Relaxed surfaces of BiMg2Li3O6 (C2/m)

Miller indices refer to the conventional cell with roughly a = 5.3 Å, b = 9.2 Å, c = 5.2 Å, beta = 109.6°. A slab's termination, or an adsorbate's site, needn't be the most stable one. Unless it was free, the lattice is the bulk crystal's, which may come from another functional.

A (131) slab (5 Bi, 15 Li, 10 Mg and 30 O atoms), relaxed in r2SCAN+rVV10:
60
Lattice="6.7581 0 0 2.6096 8.1367 0 0 0 23.1581" pbc="T T F"
O 8.006 4.062 7.206
O 6.642 6.749 7.164
O 0.115 0.037 7.338
Li 4.536 0.781 7.331
O 2.662 1.345 7.304
Mg 0.803 2.039 7.347
O 5.495 2.778 7.306
Bi 6.079 4.784 7.317
O 4.122 5.512 7.303
Li 2.005 6.079 7.311
Mg 4.75 7.579 7.344
Li 3.302 3.163 7.396
Li 2.748 1.342 9.327
Bi 6.757 0 9.418
O 7.336 2.02 9.428
Mg 5.389 2.718 9.444
O 5.984 4.734 9.388
Mg 3.991 5.423 9.428
O 4.594 7.42 9.439
O 4.773 0.699 9.474
O 3.405 3.414 9.473
Li 8.042 4.069 9.486
O 2.01 6.122 9.463
Li 6.596 6.792 9.581
O 5.295 2.676 11.545
O 3.904 5.372 11.524
O 9.28 8.096 11.524
Mg 4.69 0.663 11.582
O 2.721 1.375 11.634
Li 7.346 2.03 11.601
Bi 3.313 3.374 11.579
O 1.331 4.072 11.613
Li 6.038 4.717 11.557
Mg 8.693 6.084 11.576
O 6.713 6.788 11.634
Li 4.618 7.442 11.579
Li 2.64 8.092 13.577
O 4.615 0.626 13.695
Mg 2.635 1.325 13.73
Li 5.342 2.679 13.672
O 3.22 3.333 13.685
Mg 7.995 4.03 13.714
O 6.048 4.727 13.73
O 8.61 6.049 13.684
Bi 6.627 6.747 13.741
O 4.641 7.464 13.72
O 7.4 2.014 13.77
Li 3.877 5.405 13.832
Li 4.62 0.668 15.847
Bi 7.305 1.964 15.842
Li 3.323 3.584 15.763
Mg 5.822 4.709 15.812
Li 2.089 5.967 15.827
O 6.511 6.711 15.82
Mg 4.485 7.306 15.815
O 2.504 1.236 15.856
O 7.889 3.97 15.852
O 3.964 5.402 15.854
O 5.378 2.686 15.952
O 9.351 8.135 15.994

A (10-1) slab (5 Bi, 15 Li, 10 Mg and 30 O atoms), relaxed in r2SCAN+rVV10:
60
Lattice="6.0382 0 0 0 9.1451 0 0 0 23.0977" pbc="T T F"
O 2.996 3.05 7.213
O 2.996 6.096 7.213
O 0.078 0 7.33
O 2.946 0 7.266
Li 4.359 1.35 7.307
Mg 1.621 1.468 7.316
O 0.176 3.069 7.27
Bi 1.617 4.573 7.328
O 0.176 6.076 7.27
Mg 1.621 7.678 7.316
Li 4.359 7.795 7.307
Li 4.558 4.573 7.375
Li 3.02 0 9.321
Bi 0.003 0 9.414
O 1.44 1.54 9.406
O 4.587 1.529 9.443
Mg 0.001 3.046 9.401
O 1.456 4.573 9.386
O 4.608 4.573 9.447
Mg 0.001 6.099 9.401
O 1.44 7.605 9.406
O 4.587 7.616 9.443
Li 3.002 2.931 9.473
Li 3.002 6.214 9.473
O 5.936 0 11.496
Mg 4.495 1.516 11.549
Li 1.475 1.59 11.549
O 5.937 3.051 11.516
Li 1.475 4.573 11.549
Bi 4.495 4.573 11.549
O 5.937 6.094 11.516
Li 1.475 7.555 11.549
Mg 4.495 7.629 11.549
O 3.053 0 11.602
O 3.052 3.051 11.582
O 3.052 6.094 11.582
Li 5.987 2.931 13.624
Li 5.987 6.214 13.624
Bi 2.948 0 13.683
O 1.511 1.54 13.692
O 4.402 1.529 13.654
Mg 2.95 3.046 13.697
O 1.495 4.573 13.712
O 4.381 4.573 13.65
Mg 2.95 6.099 13.697
O 1.511 7.605 13.692
O 4.402 7.616 13.654
Li 5.969 0 13.776
Li 4.431 4.573 15.723
O 0.005 0 15.831
O 2.872 0 15.767
Li 4.63 1.35 15.791
Mg 1.33 1.468 15.782
O 2.774 3.069 15.827
Bi 1.334 4.573 15.769
O 2.774 6.076 15.827
Mg 1.33 7.678 15.782
Li 4.63 7.795 15.791
O 5.993 3.05 15.884
O 5.993 6.096 15.884

A (001) slab (6 Bi, 18 Li, 12 Mg and 36 O atoms), relaxed in r2SCAN+rVV10:
72
Lattice="5.2777 0 0 -0.0137 9.1332 0 0 0 29.1419" pbc="T T F"
Li 0.865 1.579 7.631
Li 0.706 4.566 7.632
Li 0.855 7.552 7.634
O 1.669 3.076 8.472
O 1.66 6.057 8.475
O 1.681 9.13 8.458
O 4.487 1.544 8.584
O 4.459 4.563 8.611
O 4.48 7.589 8.588
Mg 2.678 1.518 9.587
Bi 2.668 4.567 9.603
Mg 2.67 7.611 9.589
Bi 5.267 0.002 9.737
Mg 5.271 3.038 9.766
Mg 5.263 6.089 9.769
O 3.485 0 10.822
O 0.93 1.515 10.833
O 3.488 3.045 10.812
O 0.94 4.562 10.832
O 3.478 6.086 10.802
O 0.909 7.616 10.848
Li 1.778 3.034 12.09
Li 1.731 6.116 12.09
Li 1.838 9.084 12.096
Li 4.266 1.555 12.154
Li 4.416 4.508 12.155
Li 4.363 7.603 12.151
O 2.628 1.502 13.421
O 5.254 3.022 13.419
O 2.63 4.55 13.426
O 5.251 6.067 13.415
O 2.623 7.589 13.415
O 5.249 9.119 13.43
Bi 0.866 1.502 14.571
Mg 3.5 3.026 14.573
Mg 0.863 4.546 14.571
Bi 3.498 6.069 14.571
Mg 0.855 7.592 14.571
Mg 3.496 9.112 14.568
O 4.382 1.503 15.721
O 1.747 3.019 15.712
O 4.372 4.549 15.726
O 1.744 6.071 15.727
O 4.365 7.588 15.716
O 1.742 9.115 15.723
Li 2.743 1.45 16.988
Li 5.158 3.054 17.046
Li 2.633 4.535 16.991
Li 2.58 7.63 16.987
Li 5.265 6.021 17.052
Li 5.217 9.104 17.052
O 0.802 1.49 18.309
O 3.524 3.005 18.32
O 0.809 4.522 18.294
O 3.518 6.052 18.34
O 0.778 7.575 18.31
O 3.507 9.093 18.33
Bi 1.742 3.002 19.405
Mg 1.733 6.048 19.373
Mg 1.725 9.099 19.376
Bi 4.327 7.571 19.539
Mg 4.331 1.487 19.555
Mg 4.326 4.527 19.553
O 2.536 7.575 20.531
O 2.522 1.461 20.558
O 2.516 4.548 20.554
O 0.037 3.007 20.683
O 0.058 6.081 20.667
O 0.049 9.061 20.67
Li 0.867 1.426 21.511
Li 0.863 4.586 21.508
Li 1.012 7.571 21.51

A (11-1) slab (3 Bi, 9 Li, 6 Mg and 18 O atoms), relaxed in r2SCAN+rVV10:
36
Lattice="5.2777 0 0 1.7661 5.7742 0 0 0 25.9864" pbc="T T F"
O 5.534 2.939 7.287
Mg 1.818 3.909 7.903
Li 1.173 1.172 8.054
O 3.379 5.025 8.358
O 2.685 2.224 8.585
Bi 4.44 3.293 8.968
Li 3.504 0.431 9.388
O 6.151 4.351 9.675
O 5.314 1.523 9.814
Mg 1.794 2.548 10.444
Li 2.578 5.389 10.354
O 3.583 3.515 10.928
O 2.67 0.752 11.114
Mg 4.432 1.76 11.69
Li 5.293 4.57 11.696
O 0.919 2.726 12.317
O 1.796 5.719 12.395
Bi 1.78 0.927 12.993
Li 2.663 3.814 12.993
O 3.53 1.91 13.591
O 4.407 4.902 13.67
Mg 4.405 0.095 14.296
Li 5.311 3.059 14.291
O 0.89 1.103 14.872
O 1.743 4.114 15.059
Mg 3.532 5.08 15.543
Li 2.747 2.24 15.633
O 3.523 0.331 16.173
O 4.453 3.278 16.311
Li 5.334 1.424 16.599
Bi 6.163 4.336 17.019
O 2.641 5.404 17.401
O 1.946 2.603 17.628
Li 2.386 0.682 17.932
Mg 3.508 3.719 18.084
O 5.069 4.69 18.7
